Relaxed structures from a DFT study of N on O's site next to a vacancy of Al in Al2O3 (R-3c)

They can include metastable forms, forms that only their symmetry keeps from distorting, and reference structures, such as a clean host or a free molecule. Many lattices were held, and may come from another functional. Learned potentials proposed many of the starting structures, and made any amorphous part.

A supercell with the defect (75 Al, 1 N and 113 O atoms, charge -1, net moment 1 μB), relaxed in HSE06:
189
Lattice="4.7596 10.9917 -4.3321 7.1393 -9.6178 -4.3321 -11.8989 -1.374 -4.3321" pbc="T T T"
Al -0.015 0 -11.065
Al -0.021 -2.743 -10.566
Al -2.38 1.383 -10.605
Al 2.364 1.362 -10.587
O -3.126 -5.401 -9.768
O -3.335 0.042 -9.811
O 6.217 0.001 -9.758
O -0.715 1.272 -9.8
O -3.105 2.869 -9.753
O -0.946 -4.108 -9.697
O -3.096 -2.86 -9.72
O 1.64 -2.862 -9.739
O -0.768 -1.306 -9.709
O 4.02 -1.26 -9.736
O 1.445 -0.018 -9.742
O 4.02 1.259 -9.745
O 1.652 2.853 -9.75
O -0.914 4.13 -9.748
O -3.096 5.385 -9.742
Al -4.789 -5.516 -8.916
Al -0.005 -5.498 -8.89
Al 2.366 -1.384 -8.886
Al 7.14 -1.368 -8.906
Al -0.011 2.732 -8.907
Al 4.759 2.745 -8.905
Al -4.754 2.759 -8.892
Al -2.377 6.854 -8.911
Al -2.476 -1.262 -8.818
Al -2.438 -4.203 -8.459
Al -4.81 0.052 -8.465
Al -4.755 -8.258 -8.428
Al 2.357 -4.116 -8.403
Al -0.012 -0.02 -8.421
Al 4.749 -0.005 -8.414
Al 9.522 -0.003 -8.441
Al -2.371 4.097 -8.404
Al 2.377 4.113 -8.429
Al -4.762 8.243 -8.405
O -3.965 -1.33 -7.784
O -1.626 -0.093 -7.709
O 0.943 6.915 -7.656
O -3.83 -9.626 -7.583
O -6.411 -8.355 -7.591
O -1.639 -8.369 -7.584
O -4.031 -6.776 -7.586
O 0.736 -6.758 -7.577
O -6.225 -5.499 -7.574
O -1.467 -5.526 -7.589
O 3.296 -5.479 -7.563
O -4.084 -4.282 -7.641
O 0.695 -4.212 -7.562
O 5.492 -4.227 -7.59
O -6.397 -2.626 -7.586
O 3.113 -2.636 -7.581
O 7.865 -2.634 -7.586
O 0.904 -1.404 -7.566
O 5.68 -1.38 -7.597
O 10.435 -1.378 -7.581
O -6.43 -0.098 -7.585
O 3.099 -0.115 -7.576
O 7.869 -0.116 -7.596
O -4.042 1.501 -7.595
O 0.736 1.483 -7.597
O 5.48 1.495 -7.6
O 10.247 1.48 -7.597
O -1.458 2.725 -7.582
O 3.298 2.748 -7.581
O -6.222 2.757 -7.577
O 8.058 2.752 -7.606
O -4.033 4.026 -7.581
O 0.728 4.019 -7.593
O 5.487 4.017 -7.582
O -6.427 5.607 -7.561
O -1.644 5.618 -7.591
O 3.114 5.6 -7.577
O -3.843 6.866 -7.572
O -6.42 8.132 -7.565
O -1.701 8.136 -7.559
O -4.033 9.724 -7.567
O -1.921 -2.862 -7.179
Al -4.664 -2.651 -6.849
Al 7.135 1.38 -6.763
Al 0.011 5.502 -6.759
Al -7.132 -6.873 -6.732
Al -2.377 -6.889 -6.741
Al 2.394 -6.872 -6.732
Al 4.761 -2.748 -6.737
Al 9.508 -2.737 -6.745
Al -2.385 1.178 -6.727
Al -7.137 1.384 -6.735
Al 2.365 1.374 -6.733
Al -4.771 5.493 -6.724
Al 4.773 5.501 -6.732
Al -2.397 9.636 -6.715
Al -0.02 -2.717 -6.588
Al 2.38 -9.609 -6.272
Al -4.749 -5.481 -6.263
Al 0.032 -5.514 -6.255
Al 4.762 -5.502 -6.267
Al -7.101 -1.38 -6.271
Al -9.52 2.738 -6.271
Al -0.035 2.735 -6.269
Al 4.747 2.756 -6.263
Al 2.395 6.886 -6.273
Al 2.376 -1.381 -6.24
Al 7.141 -1.356 -6.247
Al -4.724 2.74 -6.246
Al -2.4 6.869 -6.245
Al 7.149 6.874 -6.245
N -2.821 -2.925 -6.084
O 6.353 0.137 -5.492
O 4.03 -9.74 -5.429
O 1.644 -8.137 -5.413
O 6.42 -8.138 -5.414
O -0.916 -6.884 -5.419
O 3.848 -6.873 -5.417
O -3.087 -5.613 -5.426
O 1.679 -5.625 -5.408
O 6.411 -5.617 -5.425
O -5.408 -3.968 -5.396
O 4.059 -4.018 -5.407
O 1.552 -2.781 -5.392
O -8.029 -2.745 -5.407
O 6.217 -2.744 -5.426
O -10.228 -1.485 -5.391
O -5.395 -1.52 -5.423
O 4.037 -1.486 -5.415
O -7.849 0.097 -5.411
O 1.666 0.12 -5.407
O -3.141 0.242 -5.369
O -10.435 1.37 -5.419
O -5.692 1.379 -5.411
O -0.908 1.366 -5.422
O 3.831 1.386 -5.417
O -7.874 2.637 -5.416
O 1.64 2.645 -5.426
O -3.111 2.701 -5.399
O 6.389 2.664 -5.426
O -5.497 4.237 -5.404
O 4.025 4.242 -5.415
O -0.725 4.25 -5.425
O -3.31 5.51 -5.408
O 1.459 5.514 -5.439
O 6.22 5.501 -5.403
O -0.722 6.771 -5.44
O 4.037 6.763 -5.414
O 1.651 8.352 -5.429
O 6.432 8.353 -5.38
O 3.843 9.61 -5.413
O -0.598 -4.086 -5.34
O -0.554 -1.55 -5.319
Al 4.762 -8.251 -4.588
Al -2.255 -4.147 -4.599
Al 2.414 -4.139 -4.559
Al -9.506 -0.001 -4.57
Al -4.698 0.008 -4.614
Al -0.028 -0.029 -4.602
Al 4.752 0.006 -4.585
Al -2.382 4.132 -4.577
Al 2.37 4.122 -4.587
Al 4.765 8.245 -4.56
Al 2.382 -6.871 -4.095
Al 4.77 -2.738 -4.085
Al -7.119 1.362 -4.095
Al -2.398 1.373 -4.126
Al 2.371 1.368 -4.092
Al -0.003 5.498 -4.106
Al 4.758 5.496 -4.085
Al -4.875 -2.74 -4.015
Al 0.065 -2.714 -4.047
O -1.636 -2.871 -3.26
O -4.011 -1.302 -3.288
O -6.208 -0.022 -3.256
O -1.652 2.862 -3.252
O 3.106 2.864 -3.252
O 0.921 4.124 -3.263
O 3.118 -5.39 -3.244
O 0.954 -4.116 -3.211
O 3.137 -2.86 -3.221
O 0.776 -1.259 -3.176
O -1.441 0.005 -3.238
O 3.314 0.001 -3.246
O -4.039 1.262 -3.209
O 0.737 1.264 -3.244
O 3.104 5.393 -3.248
Al -2.363 -1.37 -2.441
Al 2.412 -1.367 -2.383
Al -0.003 2.738 -2.42
Al 0.019 -0.006 -1.934
